Relaxed point defects in Mg2PtO4 (I-42d)

Each is one defect in a periodic cell, named by the atoms that it adds and removes. Nearby atoms may have rearranged, and its site needn't be the most stable one. Unless it was free, the lattice is the bulk crystal's, which may come from another functional.

One O vacancy (Mg32O63Pt16, charge +2), loosely relaxed in r2SCAN:
111
Lattice="4.2653 -4.2653 8.5164 -4.2653 4.2653 8.5164 -8.5307 -8.5307 0" pbc="T T T"
Mg -6.362 -6.377 2.077
Mg -2.148 -2.132 2.123
Mg -5.28 -3.188 3.148
Pt -7.448 -9.591 3.2
O -7.56 -7.558 3.16
Mg -3.24 -5.343 3.151
Pt -1.087 1.076 3.195
O -5.292 -5.275 3.308
O -3.238 -3.278 3.283
O -0.967 -0.952 3.252
Mg -4.283 -8.533 4.279
Mg -7.461 -7.464 5.136
O -7.531 -9.494 5.226
O -9.502 -7.489 5.229
O -5.227 -3.321 5.239
Pt -5.336 -5.355 5.308
O -3.311 -5.239 5.253
Pt -3.196 -3.184 5.288
Mg -1.078 -1.015 5.341
O -5.47 -7.36 5.438
O -7.367 -5.418 5.417
O -1.17 -3.131 5.404
O -3.136 -1.178 5.36
Mg -6.375 -2.11 6.347
Mg -6.408 -10.624 6.38
Mg -2.071 -6.383 6.367
Mg -2.152 2.114 6.389
O -3.098 -3.134 7.348
Mg -3.168 -9.556 7.404
Mg -5.095 -7.463 7.396
O -5.438 -5.428 7.369
O -1.168 -1.171 7.368
Mg -3.224 -1.035 7.391
Mg -5.341 1.026 7.405
O -5.29 -9.473 7.54
O -3.148 -7.505 7.543
Pt -7.464 -5.361 7.486
Pt 1.074 -5.342 7.472
O -9.5 -5.246 7.534
O -0.951 -5.213 7.536
O -7.584 -3.306 7.518
O 0.964 -3.283 7.524
Pt -9.58 -3.179 7.468
Pt -1.067 -3.177 7.463
O -5.283 -1.037 7.56
O -3.272 1.007 7.562
Mg -4.248 -4.264 8.521
Mg -4.266 4.262 8.515
Mg -0.291 -0.306 8.806
Pt -5.345 -9.577 9.546
O -3.301 -9.48 9.484
O -5.241 -7.547 9.461
O -7.508 -5.306 9.477
O 1.027 -5.257 9.48
O -9.527 -3.276 9.47
O -1.016 -3.219 9.477
O -3.305 -0.975 9.517
O -5.232 0.946 9.508
Pt -3.155 -7.454 9.555
O -1.16 -7.4 9.639
Mg -9.566 -5.338 9.631
Mg -1.012 -5.323 9.629
Mg 1.034 -3.207 9.628
O -7.353 -1.162 9.602
Pt -5.359 -1.081 9.557
Pt -3.194 1.059 9.568
O -5.401 -11.608 9.662
O -7.34 -9.66 9.652
O -3.112 -5.43 9.672
Mg -7.502 -3.221 9.657
O -5.412 -3.112 9.662
O -1.184 1.144 9.653
O -3.138 3.085 9.668
Mg -6.401 -6.409 10.669
Mg -2.15 -2.165 10.692
O -5.389 -9.692 11.6
O -3.126 -7.368 11.608
O -5.403 -1.18 11.612
O -3.137 1.179 11.63
Mg -9.563 -7.444 11.707
O -9.706 -5.389 11.663
O -1.172 -5.399 11.66
Pt -3.179 -5.339 11.733
Pt -5.362 -3.21 11.732
O -7.375 -3.135 11.678
O 1.178 -3.12 11.664
Mg 1.031 -1.072 11.7
O -7.514 -7.53 11.825
O -5.231 -5.235 11.787
O -3.32 -3.319 11.794
O -1.026 -0.992 11.797
Mg -4.268 -8.526 12.764
Mg 0 -4.26 12.767
Mg -4.265 -0.005 12.77
O -3.265 -5.293 13.738
O -5.253 -3.247 13.728
O -7.565 -9.486 13.776
O -9.489 -7.555 13.787
Pt -7.46 -7.438 13.828
Pt -1.065 -1.083 13.817
O -5.425 -7.392 13.928
O -7.4 -5.43 13.898
Mg -5.335 -5.285 13.875
Mg -3.188 -3.242 13.884
O -1.131 -3.091 13.885
O -3.094 -1.135 13.927
O -7.326 -7.399 15.891
O -5.391 -5.45 15.917
O -3.127 -3.085 15.916
O -1.163 -1.136 15.873
Mg -4.258 -4.254 17.019

One O vacancy (Mg32O63Pt16), loosely relaxed in r2SCAN:
111
Lattice="4.2653 -4.2653 8.5164 -4.2653 4.2653 8.5164 -8.5307 -8.5307 0" pbc="T T T"
Mg -6.36 -6.393 2.098
Mg -2.159 -2.14 2.128
Pt -7.45 -9.594 3.211
O -7.567 -7.565 3.21
Mg -3.251 -5.35 3.154
Mg -5.286 -3.198 3.157
Pt -1.091 1.073 3.199
O -5.299 -5.267 3.301
O -3.243 -3.271 3.304
O -0.975 -0.958 3.26
Mg -8.511 -4.274 4.284
Mg -0.009 -4.27 4.258
O -7.535 -9.512 5.239
O -9.522 -7.502 5.221
Mg -7.459 -7.472 5.24
Pt -5.34 -5.358 5.315
O -3.303 -5.234 5.26
O -5.229 -3.309 5.258
Pt -3.203 -3.182 5.31
O -5.433 -7.382 5.401
O -7.365 -5.464 5.403
O -1.167 -3.118 5.412
O -3.131 -1.167 5.373
Mg -1.08 -1.017 5.354
Mg -6.397 -10.636 6.379
Mg -2.102 -6.402 6.381
Mg -6.414 -2.103 6.398
Mg -2.135 2.13 6.392
Mg -3.178 -9.585 7.41
Mg -5.185 -7.467 7.397
O -5.426 -5.473 7.369
O -3.094 -3.123 7.372
O -1.127 -1.144 7.394
Mg -3.202 -1.018 7.409
Mg -5.339 1.022 7.41
O -5.302 -9.487 7.544
O -3.191 -7.528 7.548
Pt -7.484 -5.61 7.479
O -9.493 -5.268 7.529
Pt 1.066 -5.345 7.472
O -0.962 -5.209 7.528
O 0.97 -3.286 7.523
Pt -9.565 -3.2 7.467
Pt -1.06 -3.166 7.472
O -7.578 -3.144 7.535
O -5.253 -1.01 7.553
O -3.264 1.028 7.56
Mg -4.291 -4.28 8.5
Mg -8.522 -0.026 8.505
Mg -4.266 4.259 8.517
Mg -0.074 -0.008 8.581
O -3.303 -9.498 9.5
O -5.23 -7.559 9.483
O -7.508 -5.335 9.482
O 1.025 -5.255 9.482
O -9.538 -3.279 9.478
O -1.016 -3.251 9.483
O -3.295 -0.962 9.506
O -5.237 0.964 9.51
O -7.361 -9.628 9.615
Pt -5.349 -9.581 9.556
Pt -3.162 -7.468 9.56
O -1.157 -7.402 9.633
Mg -9.539 -5.333 9.617
Mg -1.019 -5.333 9.625
Mg -7.491 -3.216 9.559
Mg 1.021 -3.185 9.618
Pt -5.353 -1.066 9.563
Pt -3.192 1.067 9.571
O -5.414 -11.615 9.66
O -3.121 -5.437 9.655
O -5.396 -3.098 9.668
O -7.356 -1.116 9.659
O -1.187 1.141 9.654
O -3.134 3.094 9.682
Mg -6.404 -6.402 10.661
Mg -2.127 -2.134 10.65
O -5.397 -9.692 11.614
O -3.129 -7.362 11.618
O -7.364 -3.144 11.642
O -5.407 -1.174 11.626
O -3.134 1.171 11.636
Mg -9.553 -7.451 11.685
O -9.71 -5.398 11.665
O -1.164 -5.402 11.656
Pt -3.177 -5.328 11.723
Pt -5.354 -3.205 11.726
O 1.166 -3.113 11.654
Mg 1.022 -1.059 11.671
O -7.508 -7.534 11.813
O -5.225 -5.232 11.786
O -3.3 -3.3 11.782
O -1.027 -0.995 11.809
Mg -8.528 -4.27 12.769
Mg -0.001 -4.263 12.771
O -3.261 -5.276 13.723
O -5.263 -3.247 13.734
O -9.497 -7.561 13.774
Pt -7.463 -7.453 13.827
Pt -1.068 -1.084 13.82
O 0.959 -0.971 13.762
O -5.433 -7.401 13.922
O -7.4 -5.439 13.893
Mg -5.33 -5.297 13.89
Mg -3.194 -3.241 13.878
O -1.134 -3.093 13.888
O -3.101 -1.135 13.929
O -7.379 -7.417 15.881
O -5.409 -5.45 15.92
O -3.134 -3.089 15.917
O -1.172 -1.142 15.881

One O vacancy (Mg32O63Pt16, charge +1, atomic moments summing to 0.8 μB), loosely relaxed in r2SCAN:
111
Lattice="4.2653 -4.2653 8.5164 -4.2653 4.2653 8.5164 -8.5307 -8.5307 0" pbc="T T T"
Mg -6.361 -6.38 2.083
Mg -2.15 -2.138 2.124
Mg -3.246 -5.344 3.147
Mg -5.282 -3.193 3.149
Pt -7.448 -9.592 3.202
O -7.561 -7.561 3.179
Pt -1.085 1.075 3.196
O -5.296 -5.27 3.298
O -3.239 -3.274 3.288
O -0.968 -0.954 3.253
Mg -4.275 -8.531 4.27
Mg -8.523 -4.264 4.264
O -7.532 -9.5 5.23
O -9.507 -7.495 5.226
Mg -7.458 -7.462 5.177
O -5.226 -3.312 5.242
Pt -5.333 -5.349 5.307
O -3.303 -5.238 5.252
Pt -3.2 -3.187 5.295
Mg -1.079 -1.017 5.342
O -5.456 -7.368 5.425
O -7.363 -5.433 5.406
O -1.168 -3.13 5.407
O -3.132 -1.174 5.362
Mg -6.401 -10.626 6.38
Mg -2.084 -6.389 6.372
Mg -6.386 -2.107 6.365
Mg -2.142 2.119 6.391
Mg -3.172 -9.566 7.405
Mg -5.13 -7.458 7.396
O -5.427 -5.441 7.369
O -3.095 -3.131 7.357
O -1.158 -1.166 7.369
Mg -3.222 -1.03 7.394
Mg -5.34 1.022 7.406
O -5.298 -9.473 7.543
O -3.164 -7.513 7.545
Pt -7.47 -5.437 7.479
O -9.496 -5.255 7.53
Pt 1.072 -5.342 7.471
O -0.954 -5.213 7.535
O 0.968 -3.283 7.523
Pt -9.577 -3.196 7.466
O -7.579 -3.238 7.52
Pt -1.064 -3.177 7.464
O -5.271 -1.025 7.55
O -3.267 1.015 7.561
Mg -4.267 -4.267 8.512
Mg -8.523 -0.005 8.506
Mg -4.264 4.261 8.515
Mg -0.238 -0.24 8.753
O -3.302 -9.483 9.488
O -5.239 -7.551 9.47
O -7.505 -5.311 9.48
O 1.027 -5.256 9.481
O -9.535 -3.277 9.472
O -1.013 -3.221 9.478
O -3.291 -0.969 9.509
O -5.233 0.954 9.506
O -7.344 -9.657 9.644
Pt -5.342 -9.579 9.554
Pt -3.16 -7.455 9.56
O -1.16 -7.398 9.635
Mg -9.55 -5.335 9.624
Mg -1.016 -5.326 9.628
Mg -7.499 -3.217 9.621
Mg 1.033 -3.204 9.627
O -7.359 -1.147 9.625
Pt -5.354 -1.076 9.559
Pt -3.194 1.063 9.571
O -5.403 -11.611 9.661
O -3.116 -5.428 9.664
O -5.406 -3.106 9.667
O -1.183 1.146 9.655
O -3.135 3.089 9.673
Mg -6.405 -6.403 10.666
Mg -2.149 -2.157 10.682
O -5.39 -9.693 11.609
O -3.13 -7.365 11.613
O -5.407 -1.178 11.619
O -3.134 1.176 11.635
Mg -9.558 -7.445 11.7
O -9.706 -5.392 11.664
O -1.169 -5.399 11.658
Pt -3.18 -5.336 11.727
Pt -5.361 -3.207 11.73
O -7.373 -3.138 11.663
O 1.175 -3.12 11.664
Mg 1.03 -1.07 11.695
O -7.511 -7.534 11.818
O -5.23 -5.235 11.79
O -3.313 -3.312 11.794
O -1.026 -0.995 11.799
Mg -0.001 -4.263 12.77
Mg -4.27 -0.007 12.769
O -3.267 -5.288 13.733
O -5.258 -3.248 13.734
O -9.495 -7.558 13.783
Pt -7.464 -7.445 13.827
Pt -1.067 -1.083 13.818
O 0.963 -0.965 13.772
O -5.433 -7.396 13.926
O -7.402 -5.434 13.896
Mg -5.335 -5.29 13.883
Mg -3.192 -3.244 13.885
O -1.134 -3.092 13.884
O -3.097 -1.135 13.927
O -7.352 -7.402 15.887
O -5.399 -5.451 15.92
O -3.129 -3.085 15.919
O -1.165 -1.138 15.875
